Relaxed structures: I4/mcm Mo5Si3(100) on Fm-3m HfN(100)

2 cells of Mo5Si3(100) on 9 of HfN(100), with [001] along [011]; the film is strained by −0.6% and −2.1% in the plane and +1.0% along its normal. The learned potential PET-MAD placed the film on the substrate, for up to three pairs of terminations. DFT then relaxed up to 6 Å on each side of the interface, with the rest of the substrate held and the rest of the film rigid, and the same atoms of each slab alone.

The interface (54 Hf, 60 Mo, 54 N and 36 Si atoms), relaxed in r2SCAN+rVV10:
204
Lattice="9.5759 0 0 0 9.5759 0 0 0 40.32" pbc="T T F"
N 0.007 0 6.658
N 3.199 0 6.658
N 6.391 0 6.658
N 0.007 3.192 6.658
N 3.199 3.192 6.658
N 6.391 3.192 6.658
N 0.007 6.384 6.658
N 3.199 6.384 6.658
N 6.391 6.384 6.658
Hf 1.601 1.596 6.859
Hf 4.793 1.596 6.859
Hf 7.985 1.596 6.859
Hf 1.601 4.788 6.859
Hf 4.793 4.788 6.859
Hf 7.985 4.788 6.859
Hf 1.601 7.98 6.859
Hf 4.793 7.98 6.859
Hf 7.985 7.98 6.859
N 1.6 1.595 8.997
N 4.792 1.595 8.997
N 7.984 1.595 8.997
Hf 0.002 3.191 9.018
Hf 3.194 3.191 9.018
Hf 6.386 3.191 9.018
N 1.6 4.787 8.997
N 4.792 4.787 8.997
N 7.984 4.787 8.997
Hf 0.002 6.383 9.018
Hf 3.194 6.383 9.018
Hf 6.386 6.383 9.018
N 1.6 7.979 8.997
N 4.792 7.979 8.997
N 7.984 7.979 8.997
Hf 0.002 9.575 9.018
Hf 3.194 9.575 9.018
Hf 6.386 9.575 9.018
N 0 0 11.27
N 3.192 0 11.27
N 6.384 0 11.27
Hf 1.596 1.596 11.27
Hf 4.788 1.596 11.27
Hf 7.98 1.596 11.27
N 0 3.192 11.27
N 3.192 3.192 11.27
N 6.384 3.192 11.27
Hf 1.596 4.788 11.27
Hf 4.788 4.788 11.27
Hf 7.98 4.788 11.27
N 0 6.384 11.27
N 3.192 6.384 11.27
N 6.384 6.384 11.27
Hf 1.596 7.98 11.27
Hf 4.788 7.98 11.27
Hf 7.98 7.98 11.27
Hf 0.005 0.005 13.522
N 1.606 1.597 13.483
N 4.783 1.596 13.498
N 7.973 1.595 13.475
Hf 3.193 3.202 13.527
Hf 6.39 3.203 13.526
Hf 9.566 3.188 13.521
N 1.589 4.791 13.481
N 4.789 4.783 13.502
N 7.981 4.798 13.518
Hf 0.004 6.383 13.523
Hf 3.2 6.393 13.536
Hf 6.371 6.375 13.539
N 1.59 7.975 13.516
N 4.79 7.986 13.509
N 7.984 7.972 13.478
Hf 3.187 9.558 13.528
Hf 6.382 9.574 13.527
Hf 1.581 1.574 15.717
Hf 4.792 1.592 15.748
Hf 7.987 1.617 15.71
Hf 1.599 4.806 15.74
Hf 7.979 7.971 15.734
N 0.007 3.198 15.832
N 3.187 3.195 15.768
Hf 4.778 4.803 15.766
Hf 7.963 4.76 15.802
N 9.571 6.384 15.827
Hf 1.615 7.994 15.798
Hf 4.786 7.969 15.778
N 6.382 9.571 15.784
N 9.573 9.568 15.825
N 3.205 0.005 15.867
N 6.361 3.192 15.864
N 3.187 6.386 15.89
N 6.389 6.381 15.877
N 1.619 1.581 17.949
N 7.965 1.613 17.91
N 1.558 4.806 17.885
N 8.003 7.966 17.878
Hf 6.447 0.091 17.984
N 4.78 1.592 17.987
Hf 3.14 3.1 17.952
N 7.99 4.737 17.994
N 4.73 4.766 18.034
N 1.573 8.024 18
N 4.853 8.011 18.028
Hf 9.54 0.057 18.137
Hf 9.574 6.38 18.139
Hf 0.042 3.156 18.177
Hf 6.41 6.376 18.207
Hf 6.321 3.206 18.271
Hf 3.182 6.408 18.278
Hf 3.23 9.554 18.27
Mo 3.681 4.288 20.237
Mo 8.182 4.401 20.167
Mo 1.244 8.35 20.172
Mo 5.662 8.424 20.196
Mo 4.707 1.584 20.301
Mo 2.259 1.631 20.616
Mo 7.096 1.566 20.765
Si 2.29 6.235 20.845
Si 9.477 6.386 20.841
Si 7.085 6.493 20.838
Mo 9.464 1.583 20.916
Si 4.693 6.351 20.896
Mo 8.273 8.629 21.537
Mo 1.105 4.118 21.556
Mo 5.917 4.17 21.58
Mo 3.466 8.547 21.568
Si 5.807 0.066 22.385
Si 3.552 3.068 22.371
Si 8.258 3.191 22.448
Si 1.147 9.574 22.422
Mo 3.485 5.602 23.029
Mo 8.282 5.639 23.006
Mo 1.1 7.119 23.008
Mo 5.884 7.133 23.021
Mo 3.483 0.824 23.463
Mo 8.273 0.829 23.498
Mo 1.107 2.332 23.483
Mo 5.894 2.335 23.475
Si 1.092 4.765 24.044
Si 8.28 7.979 24.038
Si 5.89 4.772 24.056
Si 3.49 7.971 24.055
Mo 3.491 3.709 24.87
Mo 8.278 3.726 24.912
Mo 1.099 9.018 24.897
Mo 5.885 9.032 24.878
Si 2.294 1.584 25.67
Si 4.688 1.584 25.67
Si 7.082 1.584 25.67
Si 9.476 1.584 25.67
Mo 2.294 6.371 25.67
Mo 4.688 6.371 25.67
Mo 7.082 6.371 25.67
Mo 9.476 6.371 25.67
Mo 1.098 3.732 26.426
Mo 5.886 3.732 26.426
Mo 3.489 9.011 26.423
Mo 8.277 9.011 26.423
Si 3.493 4.74 27.294
Si 8.281 4.74 27.294
Si 1.095 8.002 27.296
Si 5.883 8.002 27.296
Mo 1.095 0.861 27.851
Mo 5.883 0.861 27.851
Mo 3.493 2.305 27.855
Mo 8.281 2.305 27.855
Mo 1.1 5.648 28.354
Mo 5.888 5.648 28.354
Mo 3.488 7.094 28.352
Mo 8.276 7.094 28.352
Si 1.099 3.199 28.886
Si 5.887 3.199 28.886
Si 3.489 9.544 28.886
Si 8.277 9.544 28.886
Mo 3.493 4.207 29.783
Mo 8.281 4.207 29.783
Mo 1.097 8.538 29.785
Mo 5.885 8.538 29.785
Mo 2.294 1.584 30.53
Mo 4.689 1.584 30.53
Mo 7.082 1.584 30.53
Mo 9.477 1.584 30.53
Si 2.293 6.375 30.503
Si 4.686 6.373 30.502
Si 7.081 6.375 30.503
Si 9.474 6.373 30.502
Mo 1.099 4.221 31.241
Mo 5.887 4.221 31.241
Mo 3.493 8.525 31.24
Mo 8.281 8.525 31.24
Si 3.495 3.196 32.231
Si 8.283 3.196 32.231
Si 1.1 9.549 32.236
Si 5.888 9.549 32.236
Mo 3.492 5.662 32.624
Mo 8.28 5.662 32.624
Mo 1.095 7.081 32.628
Mo 5.883 7.081 32.628
Mo 3.491 0.798 33.041
Mo 8.279 0.798 33.041
Mo 1.102 2.371 33.042
Mo 5.89 2.371 33.042
Si 1.094 4.8 33.728
Si 5.882 4.8 33.728
Si 3.49 7.942 33.725
Si 8.278 7.942 33.725

The strained slab of I4/mcm Mo5Si3(100) alone (60 Mo and 36 Si atoms), relaxed in r2SCAN+rVV10:
96
Lattice="9.5759 0 0 0 9.5759 0 0 0 26.88" pbc="T T F"
Mo 3.475 4.167 6.759
Mo 8.263 4.166 6.759
Mo 1.081 8.578 6.759
Mo 5.869 8.578 6.759
Si 2.277 6.371 6.962
Si 4.67 6.373 6.961
Si 7.065 6.371 6.962
Si 9.458 6.373 6.961
Mo 2.276 1.584 7.338
Mo 4.671 1.584 7.338
Mo 7.064 1.584 7.338
Mo 9.459 1.584 7.338
Mo 1.079 4.191 7.936
Mo 5.867 4.191 7.936
Mo 3.473 8.553 7.936
Mo 8.261 8.553 7.936
Si 1.078 0.007 8.96
Si 5.866 0.007 8.96
Si 3.473 3.162 8.96
Si 8.261 3.162 8.96
Mo 3.474 5.686 9.29
Mo 8.262 5.686 9.29
Mo 1.079 7.059 9.29
Mo 5.867 7.059 9.29
Mo 3.473 0.801 9.931
Mo 8.261 0.801 9.931
Mo 1.079 2.369 9.931
Mo 5.867 2.369 9.931
Si 1.079 4.783 10.442
Si 5.867 4.783 10.442
Si 3.473 7.962 10.442
Si 8.261 7.962 10.442
Mo 3.474 3.757 11.334
Mo 8.261 3.757 11.334
Mo 1.079 8.988 11.334
Mo 5.866 8.988 11.334
Si 2.276 1.585 12.078
Si 4.67 1.585 12.078
Si 7.064 1.585 12.078
Si 9.458 1.585 12.078
Mo 2.276 6.372 12.078
Mo 4.67 6.373 12.078
Mo 7.064 6.372 12.078
Mo 9.458 6.373 12.078
Mo 1.08 3.733 12.834
Mo 5.868 3.733 12.834
Mo 3.471 9.012 12.831
Mo 8.26 9.012 12.831
Si 3.475 4.742 13.703
Si 8.263 4.742 13.703
Si 1.077 8.004 13.704
Si 5.865 8.004 13.704
Mo 1.077 0.862 14.26
Mo 5.865 0.862 14.26
Mo 3.476 2.307 14.264
Mo 8.264 2.307 14.264
Mo 1.082 5.65 14.762
Mo 5.87 5.65 14.762
Mo 3.471 7.095 14.761
Mo 8.258 7.095 14.761
Si 1.081 3.2 15.294
Si 5.869 3.2 15.294
Si 3.471 9.546 15.294
Si 8.259 9.546 15.294
Mo 3.475 4.208 16.191
Mo 8.263 4.208 16.191
Mo 1.079 8.54 16.193
Mo 5.867 8.54 16.193
Mo 2.276 1.585 16.938
Mo 4.671 1.585 16.938
Mo 7.064 1.585 16.938
Mo 9.459 1.585 16.938
Si 2.276 6.376 16.912
Si 4.669 6.374 16.91
Si 7.064 6.376 16.912
Si 9.457 6.374 16.91
Mo 1.082 4.223 17.649
Mo 5.87 4.223 17.649
Mo 3.475 8.526 17.648
Mo 8.263 8.526 17.648
Si 3.478 3.198 18.639
Si 8.265 3.198 18.639
Si 1.082 9.55 18.644
Si 5.87 9.55 18.644
Mo 3.474 5.664 19.033
Mo 8.262 5.664 19.033
Mo 1.077 7.083 19.036
Mo 5.865 7.083 19.036
Mo 3.474 0.8 19.45
Mo 8.262 0.8 19.45
Mo 1.084 2.373 19.45
Mo 5.872 2.373 19.45
Si 1.076 4.801 20.137
Si 5.864 4.801 20.137
Si 3.472 7.944 20.133
Si 8.26 7.944 20.133

The interface (54 Hf, 60 Mo, 54 N and 36 Si atoms), relaxed in r2SCAN+rVV10:
204
Lattice="9.5759 0 0 0 9.5759 0 0 0 40.32" pbc="T T F"
N 0.007 0 6.832
N 3.199 0 6.832
N 6.391 0 6.832
N 0.007 3.192 6.832
N 3.199 3.192 6.832
N 6.391 3.192 6.832
N 0.007 6.384 6.832
N 3.199 6.384 6.832
N 6.391 6.384 6.832
Hf 1.601 1.596 7.034
Hf 4.793 1.596 7.034
Hf 7.985 1.596 7.034
Hf 1.601 4.788 7.034
Hf 4.793 4.788 7.034
Hf 7.985 4.788 7.034
Hf 1.601 7.98 7.034
Hf 4.793 7.98 7.034
Hf 7.985 7.98 7.034
N 1.6 1.595 9.172
N 4.792 1.595 9.172
N 7.984 1.595 9.172
Hf 0.002 3.191 9.193
Hf 3.194 3.191 9.193
Hf 6.386 3.191 9.193
N 1.6 4.787 9.172
N 4.792 4.787 9.172
N 7.984 4.787 9.172
Hf 0.002 6.383 9.193
Hf 3.194 6.383 9.193
Hf 6.386 6.383 9.193
N 1.6 7.979 9.172
N 4.792 7.979 9.172
N 7.984 7.979 9.172
Hf 0.002 9.575 9.193
Hf 3.194 9.575 9.193
Hf 6.386 9.575 9.193
N 0 0 11.445
N 3.192 0 11.445
N 6.384 0 11.445
Hf 1.596 1.596 11.445
Hf 4.788 1.596 11.445
Hf 7.98 1.596 11.445
N 0 3.192 11.445
N 3.192 3.192 11.445
N 6.384 3.192 11.445
Hf 1.596 4.788 11.445
Hf 4.788 4.788 11.445
Hf 7.98 4.788 11.445
N 0 6.384 11.445
N 3.192 6.384 11.445
N 6.384 6.384 11.445
Hf 1.596 7.98 11.445
Hf 4.788 7.98 11.445
Hf 7.98 7.98 11.445
Hf 3.185 0.012 13.717
Hf 6.4 0.003 13.715
N 1.596 1.596 13.685
N 4.785 1.586 13.678
N 7.983 1.605 13.679
Hf 0.006 3.179 13.714
Hf 3.199 3.196 13.704
Hf 6.369 3.189 13.713
N 1.588 4.785 13.652
N 4.791 4.793 13.651
N 7.987 4.782 13.654
Hf 0 6.399 13.7
Hf 3.192 6.371 13.7
Hf 6.385 6.384 13.701
N 1.604 7.983 13.66
N 4.782 7.986 13.656
N 7.977 7.975 13.654
Hf 9.571 9.571 13.706
Hf 1.595 1.593 15.948
Hf 4.784 1.64 15.94
Hf 7.987 1.552 15.942
Hf 1.614 4.79 15.913
Hf 4.778 4.772 15.898
Hf 7.965 4.804 15.902
Hf 1.58 7.98 15.924
Hf 4.803 7.964 15.903
Hf 7.993 7.994 15.904
N 3.199 0.005 15.987
N 6.372 0.007 16.032
N 6.398 3.184 16.036
N 9.57 3.184 15.98
N 3.195 6.39 16.006
N 6.384 6.383 16.009
N 9.575 6.38 16.011
N 0.012 0.007 16.074
N 3.182 3.182 16.066
N 1.597 4.805 18.045
N 4.799 4.788 18.099
N 7.981 4.776 18.09
N 1.609 7.958 18.082
N 4.786 7.993 18.103
N 7.971 7.973 18.106
N 4.802 1.631 18.193
N 7.963 1.561 18.198
Hf 9.527 3.217 18.19
Hf 3.254 9.568 18.199
N 1.597 1.593 18.309
Hf 6.438 3.198 18.317
Hf 3.246 6.351 18.334
Hf 6.383 6.378 18.34
Hf 6.333 9.569 18.299
Hf 9.527 6.399 18.35
Hf 0.061 0 18.603
Hf 3.118 3.201 18.573
Si 4.945 4.717 20.13
Si 7.774 8.046 20.136
Si 2.232 8.032 20.194
Si 0.821 4.723 20.267
Mo 5.017 2.178 20.546
Mo 7.681 0.999 20.566
Mo 2.629 0.851 20.811
Mo 0.458 2.335 20.842
Mo 7.437 5.688 21.138
Mo 5.249 7.08 21.124
Mo 2.857 5.755 21.203
Mo 0.252 7.015 21.226
Si 2.809 3.284 21.622
Si 7.487 3.256 21.595
Si 0.301 9.481 21.635
Si 5.182 9.509 21.601
Mo 5.141 4.202 22.595
Mo 2.736 8.508 22.623
Mo 7.534 8.566 22.603
Mo 0.359 4.263 22.654
Mo 6.338 1.595 23.245
Mo 3.942 1.591 23.316
Mo 8.733 1.603 23.323
Si 3.964 6.389 23.343
Si 6.337 6.384 23.328
Mo 1.552 1.599 23.351
Si 1.554 6.386 23.374
Si 8.711 6.383 23.359
Mo 2.754 4.223 24.093
Mo 7.52 4.229 24.078
Mo 0.352 8.546 24.092
Mo 5.152 8.537 24.076
Si 5.156 3.2 24.947
Si 7.518 9.565 24.948
Si 0.34 3.212 24.983
Si 2.763 9.55 24.969
Mo 0.351 5.66 25.515
Mo 5.139 5.66 25.515
Mo 2.75 7.105 25.519
Mo 7.538 7.105 25.519
Mo 0.356 0.872 26.017
Mo 5.144 0.872 26.017
Mo 2.745 2.317 26.016
Mo 7.533 2.317 26.016
Si 2.745 4.752 26.575
Si 7.533 4.752 26.575
Si 0.355 8.012 26.574
Si 5.143 8.012 26.574
Mo 0.353 3.741 27.447
Mo 5.141 3.741 27.447
Mo 2.748 9.024 27.444
Mo 7.536 9.024 27.444
Si 1.55 1.595 28.2
Si 3.944 1.595 28.2
Si 6.338 1.595 28.2
Si 8.732 1.595 28.2
Mo 1.55 6.383 28.2
Mo 3.944 6.382 28.2
Mo 6.338 6.383 28.2
Mo 8.732 6.382 28.2
Mo 2.748 3.752 28.917
Mo 7.536 3.752 28.917
Mo 0.353 9.014 28.916
Mo 5.141 9.014 28.916
Si 0.356 4.773 29.852
Si 5.144 4.773 29.852
Si 2.748 7.994 29.852
Si 7.536 7.994 29.852
Mo 2.748 0.853 30.341
Mo 7.536 0.853 30.341
Mo 0.355 2.34 30.342
Mo 5.144 2.34 30.342
Mo 2.753 5.713 30.956
Mo 7.541 5.713 30.956
Mo 0.357 7.052 30.957
Mo 5.145 7.052 30.957
Si 2.749 3.211 31.31
Si 7.537 3.211 31.31
Si 0.353 9.556 31.31
Si 5.141 9.556 31.31
Mo 0.358 4.23 32.354
Mo 5.146 4.23 32.354
Mo 2.748 8.531 32.353
Mo 7.536 8.531 32.353
Mo 1.551 1.6 32.888
Mo 3.945 1.589 32.89
Mo 6.339 1.6 32.888
Mo 8.732 1.589 32.89
Si 1.555 6.373 33.271
Si 3.947 6.387 33.271
Si 6.343 6.373 33.271
Si 8.735 6.387 33.271
Mo 2.765 4.141 33.535
Mo 7.553 4.141 33.535
Mo 0.373 8.621 33.533
Mo 5.161 8.621 33.533

The strained slab of I4/mcm Mo5Si3(100) alone (60 Mo and 36 Si atoms), relaxed in r2SCAN+rVV10:
96
Lattice="9.5759 0 0 0 9.5759 0 0 0 26.88" pbc="T T F"
Si 0.363 4.873 6.707
Si 5.151 4.873 6.707
Si 2.756 7.88 6.708
Si 7.545 7.88 6.708
Mo 2.757 0.722 7.408
Mo 7.545 0.722 7.408
Mo 0.363 2.456 7.408
Mo 5.151 2.456 7.409
Mo 2.758 5.616 7.834
Mo 7.545 5.616 7.834
Mo 0.363 7.137 7.833
Mo 5.152 7.138 7.833
Si 0.363 0.024 8.252
Si 5.151 0.024 8.252
Si 2.757 3.153 8.252
Si 7.545 3.153 8.251
Mo 0.363 4.226 9.188
Mo 5.151 4.226 9.188
Mo 2.757 8.528 9.188
Mo 7.546 8.528 9.188
Si 1.56 6.377 9.948
Si 3.954 6.377 9.947
Si 6.348 6.377 9.948
Si 8.742 6.377 9.947
Mo 1.56 1.589 9.967
Mo 3.954 1.589 9.967
Mo 6.348 1.589 9.967
Mo 8.742 1.589 9.967
Mo 2.756 4.233 10.688
Mo 7.544 4.233 10.688
Mo 0.364 8.521 10.688
Mo 5.152 8.521 10.688
Si 0.362 3.212 11.576
Si 5.15 3.212 11.576
Si 2.758 9.54 11.576
Si 7.546 9.54 11.575
Mo 0.361 5.654 12.119
Mo 5.149 5.654 12.119
Mo 2.759 7.098 12.123
Mo 7.547 7.098 12.123
Mo 0.366 0.866 12.621
Mo 5.154 0.866 12.621
Mo 2.754 2.311 12.62
Mo 7.542 2.311 12.62
Si 2.755 4.746 13.179
Si 7.543 4.746 13.179
Si 0.364 8.006 13.178
Si 5.152 8.006 13.178
Mo 2.757 9.018 14.048
Mo 7.545 9.018 14.048
Mo 0.362 3.735 14.051
Mo 5.151 3.735 14.051
Si 1.56 1.589 14.805
Si 3.954 1.589 14.804
Si 6.348 1.589 14.805
Si 8.742 1.589 14.804
Mo 1.56 6.376 14.805
Mo 3.954 6.376 14.805
Mo 6.348 6.376 14.805
Mo 8.742 6.376 14.805
Mo 2.758 3.746 15.521
Mo 7.546 3.746 15.521
Mo 0.363 9.008 15.52
Mo 5.151 9.008 15.52
Si 0.365 4.767 16.456
Si 5.153 4.767 16.456
Si 2.758 7.988 16.456
Si 7.546 7.988 16.456
Mo 2.757 0.846 16.945
Mo 7.545 0.846 16.945
Mo 0.365 2.334 16.947
Mo 5.153 2.334 16.947
Mo 2.762 5.707 17.56
Mo 7.55 5.707 17.56
Mo 0.367 7.045 17.562
Mo 5.155 7.045 17.562
Si 2.758 3.205 17.914
Si 7.546 3.205 17.914
Si 0.363 9.55 17.914
Si 5.151 9.55 17.914
Mo 0.367 4.224 18.958
Mo 5.155 4.224 18.958
Mo 2.757 8.525 18.957
Mo 7.545 8.525 18.957
Mo 1.561 1.594 19.492
Mo 3.954 1.583 19.494
Mo 6.349 1.594 19.492
Mo 8.742 1.583 19.494
Si 1.564 6.367 19.875
Si 3.957 6.38 19.875
Si 6.352 6.367 19.875
Si 8.745 6.38 19.875
Mo 2.775 4.134 20.139
Mo 7.563 4.134 20.139
Mo 0.382 8.615 20.137
Mo 5.17 8.615 20.137

The interface (54 Hf, 60 Mo, 54 N and 36 Si atoms), relaxed in r2SCAN+rVV10:
204
Lattice="9.5759 0 0 0 9.5759 0 0 0 43.2" pbc="T T F"
N 0.007 0 7.59
N 3.199 0 7.59
N 6.391 0 7.59
N 0.007 3.192 7.59
N 3.199 3.192 7.59
N 6.391 3.192 7.59
N 0.007 6.384 7.59
N 3.199 6.384 7.59
N 6.391 6.384 7.59
Hf 1.601 1.596 7.791
Hf 4.793 1.596 7.791
Hf 7.985 1.596 7.791
Hf 1.601 4.788 7.791
Hf 4.793 4.788 7.791
Hf 7.985 4.788 7.791
Hf 1.601 7.98 7.791
Hf 4.793 7.98 7.791
Hf 7.985 7.98 7.791
N 1.6 1.595 9.929
N 4.792 1.595 9.929
N 7.984 1.595 9.929
N 1.6 4.787 9.929
N 4.792 4.787 9.929
N 7.984 4.787 9.929
N 1.6 7.979 9.929
N 4.792 7.979 9.929
N 7.984 7.979 9.929
Hf 0.002 3.191 9.951
Hf 3.194 3.191 9.951
Hf 6.386 3.191 9.951
Hf 0.002 6.383 9.951
Hf 3.194 6.383 9.951
Hf 6.386 6.383 9.951
Hf 0.002 9.575 9.951
Hf 3.194 9.575 9.951
Hf 6.386 9.575 9.951
N 0 0 12.203
N 3.192 0 12.203
N 6.384 0 12.203
Hf 1.596 1.596 12.203
Hf 4.788 1.596 12.203
Hf 7.98 1.596 12.203
N 0 3.192 12.203
N 3.192 3.192 12.203
N 6.384 3.192 12.203
Hf 1.596 4.788 12.203
Hf 4.788 4.788 12.203
Hf 7.98 4.788 12.203
N 0 6.384 12.203
N 3.192 6.384 12.203
N 6.384 6.384 12.203
Hf 1.596 7.98 12.203
Hf 4.788 7.98 12.203
Hf 7.98 7.98 12.203
N 1.594 1.591 14.436
N 4.788 1.6 14.436
N 7.979 1.596 14.449
N 1.598 4.786 14.398
N 4.792 4.783 14.397
N 7.972 4.78 14.401
N 1.591 7.985 14.396
N 4.784 7.981 14.397
N 7.986 7.987 14.401
Hf 0 3.197 14.459
Hf 3.185 3.198 14.466
Hf 6.387 3.193 14.477
Hf 3.191 6.383 14.479
Hf 6.385 6.392 14.482
Hf 9.574 6.375 14.483
Hf 3.198 9.569 14.466
Hf 6.383 9.57 14.459
Hf 9.571 9.573 14.476
Hf 1.575 4.748 16.645
Hf 4.778 4.77 16.633
Hf 7.994 4.761 16.649
Hf 1.601 7.994 16.631
Hf 4.806 8.017 16.643
Hf 7.963 8.005 16.648
Hf 1.59 1.624 16.715
Hf 4.791 1.568 16.716
Hf 7.978 1.595 16.729
N 3.19 0.002 16.758
N 6.394 0.007 16.803
N 9.57 0.009 16.755
N 3.192 3.188 16.762
N 6.386 3.181 16.756
N 9.562 3.183 16.803
N 3.19 6.383 16.763
N 6.382 6.382 16.772
N 9.574 6.383 16.773
N 1.626 1.63 18.882
N 4.752 1.556 18.884
N 1.592 4.836 18.858
N 4.776 4.845 18.916
N 7.968 4.84 18.87
Hf 3.191 6.383 18.884
Hf 6.385 6.412 18.889
Hf 9.571 6.355 18.892
N 1.605 7.921 18.914
N 4.789 7.928 18.854
N 7.989 7.926 18.866
Hf 3.208 3.245 19.02
Hf 6.309 3.308 18.969
Hf 0.076 9.462 18.969
Hf 3.171 9.518 19.01
N 7.977 1.594 19.071
Hf 9.533 3.189 19.191
Hf 6.421 9.575 19.19
Mo 4.472 0.992 21.128
Mo 1.884 2.153 21.112
Mo 9.021 0.837 21.347
Mo 6.91 2.323 21.343
Si 4.354 3.364 21.907
Si 2 9.369 21.91
Si 9.226 3.407 21.956
Si 6.709 9.324 21.954
Mo 1.994 4.157 22.889
Mo 4.361 8.57 22.893
Mo 6.765 4.208 22.97
Mo 9.166 8.521 22.97
Si 3.177 6.363 23.341
Si 0.788 6.34 23.376
Si 5.567 6.387 23.377
Si 7.965 6.364 23.402
Mo 0.788 1.571 23.633
Mo 3.177 1.578 23.608
Mo 5.566 1.584 23.631
Mo 7.965 1.577 23.666
Mo 4.363 4.235 24.326
Mo 1.991 8.492 24.326
Mo 9.17 4.224 24.365
Mo 6.76 8.504 24.365
Si 1.984 3.186 25.253
Si 6.762 3.19 25.273
Si 4.37 9.545 25.251
Si 9.168 9.539 25.272
Mo 1.988 5.653 25.697
Mo 6.761 5.668 25.721
Mo 4.366 7.075 25.698
Mo 9.169 7.06 25.721
Mo 1.986 0.805 26.268
Mo 6.76 0.813 26.287
Mo 4.368 2.347 26.269
Mo 9.17 2.339 26.288
Si 4.372 4.774 26.824
Si 9.163 4.768 26.837
Si 1.981 7.954 26.823
Si 6.767 7.96 26.836
Mo 1.98 3.723 27.699
Mo 6.768 3.723 27.699
Mo 4.374 9.005 27.696
Mo 9.162 9.005 27.696
Si 0.783 1.576 28.452
Si 3.177 1.576 28.452
Si 5.571 1.576 28.452
Si 7.965 1.576 28.452
Mo 0.783 6.363 28.452
Mo 3.177 6.364 28.452
Mo 5.571 6.363 28.452
Mo 7.965 6.364 28.452
Mo 4.375 3.724 29.208
Mo 9.163 3.724 29.208
Mo 1.978 9.004 29.205
Mo 6.766 9.004 29.205
Si 1.982 4.733 30.077
Si 6.77 4.733 30.077
Si 4.372 7.995 30.078
Si 9.16 7.995 30.078
Mo 4.375 0.835 30.613
Mo 9.162 0.835 30.613
Mo 1.983 2.317 30.614
Mo 6.771 2.317 30.614
Mo 4.377 5.69 31.178
Mo 9.165 5.69 31.178
Mo 1.979 7.037 31.175
Mo 6.767 7.037 31.175
Si 4.377 3.207 31.629
Si 9.165 3.207 31.629
Si 1.981 9.523 31.628
Si 6.769 9.523 31.628
Mo 1.981 4.233 32.576
Mo 6.769 4.233 32.576
Mo 4.373 8.501 32.575
Mo 9.161 8.501 32.575
Mo 0.784 1.578 33.265
Mo 3.179 1.577 33.264
Mo 5.573 1.578 33.265
Mo 7.967 1.577 33.264
Si 0.783 6.367 33.511
Si 3.176 6.365 33.508
Si 5.571 6.367 33.511
Si 7.963 6.365 33.508
Mo 4.378 4.155 33.976
Mo 9.166 4.155 33.976
Mo 1.983 8.578 33.974
Mo 6.771 8.578 33.974
Si 1.986 3.313 35
Si 6.774 3.313 35
Si 4.38 9.418 34.997
Si 9.168 9.418 34.997
Mo 1.981 0.9 35.648
Mo 6.769 0.9 35.648
Mo 4.375 2.25 35.646
Mo 9.164 2.25 35.646

The strained slab of I4/mcm Mo5Si3(100) alone (60 Mo and 36 Si atoms), relaxed in r2SCAN+rVV10:
96
Lattice="9.5759 0 0 0 9.5759 0 0 0 28" pbc="T T F"
Mo 4.368 0.831 6.82
Mo 9.156 0.831 6.82
Mo 1.974 2.306 6.821
Mo 6.762 2.305 6.821
Si 4.368 3.348 7.394
Si 9.156 3.348 7.394
Si 1.974 9.364 7.394
Si 6.762 9.364 7.394
Mo 1.974 4.142 8.487
Mo 6.762 4.142 8.487
Mo 4.368 8.571 8.486
Mo 9.156 8.571 8.486
Si 0.777 6.356 8.925
Si 3.172 6.356 8.925
Si 5.565 6.356 8.925
Si 7.959 6.356 8.925
Mo 0.777 1.568 9.161
Mo 3.171 1.568 9.161
Mo 5.565 1.568 9.161
Mo 7.959 1.568 9.161
Mo 4.368 4.222 9.869
Mo 9.156 4.222 9.869
Mo 1.975 8.49 9.869
Mo 6.763 8.49 9.869
Si 1.974 3.169 10.81
Si 6.762 3.169 10.81
Si 4.368 9.543 10.809
Si 9.156 9.543 10.809
Mo 1.974 5.643 11.265
Mo 6.762 5.643 11.265
Mo 4.369 7.068 11.265
Mo 9.156 7.068 11.265
Mo 1.974 0.807 11.826
Mo 6.762 0.807 11.826
Mo 4.368 2.329 11.826
Mo 9.156 2.329 11.826
Si 4.368 4.76 12.37
Si 9.156 4.76 12.37
Si 1.974 7.951 12.37
Si 6.762 7.951 12.37
Mo 1.974 3.714 13.247
Mo 6.762 3.714 13.247
Mo 4.369 8.997 13.244
Mo 9.157 8.997 13.244
Si 0.777 1.568 14
Si 3.171 1.568 14
Si 5.565 1.568 14
Si 7.959 1.568 14
Mo 0.777 6.355 14
Mo 3.171 6.356 14
Mo 5.565 6.355 14
Mo 7.959 6.356 14
Mo 4.37 3.716 14.756
Mo 9.157 3.716 14.756
Mo 1.973 8.995 14.753
Mo 6.761 8.995 14.753
Si 1.976 4.725 15.625
Si 6.764 4.725 15.625
Si 4.366 7.987 15.626
Si 9.154 7.987 15.626
Mo 4.369 0.827 16.161
Mo 9.157 0.827 16.161
Mo 1.977 2.309 16.162
Mo 6.765 2.309 16.162
Mo 4.371 5.682 16.726
Mo 9.159 5.682 16.726
Mo 1.973 7.029 16.723
Mo 6.761 7.029 16.723
Si 4.371 3.199 17.177
Si 9.159 3.199 17.177
Si 1.975 9.515 17.176
Si 6.763 9.515 17.176
Mo 1.975 4.225 18.124
Mo 6.763 4.225 18.124
Mo 4.367 8.493 18.123
Mo 9.155 8.493 18.123
Mo 0.779 1.57 18.813
Mo 3.173 1.569 18.812
Mo 5.567 1.57 18.813
Mo 7.961 1.569 18.812
Si 0.777 6.358 19.059
Si 3.17 6.357 19.056
Si 5.565 6.358 19.059
Si 7.958 6.357 19.056
Mo 4.372 4.147 19.524
Mo 9.16 4.147 19.524
Mo 1.978 8.57 19.522
Mo 6.766 8.57 19.522
Si 1.98 3.305 20.548
Si 6.768 3.305 20.548
Si 4.374 9.409 20.545
Si 9.162 9.409 20.545
Mo 1.976 0.892 21.196
Mo 6.763 0.892 21.196
Mo 4.37 2.242 21.194
Mo 9.158 2.242 21.194
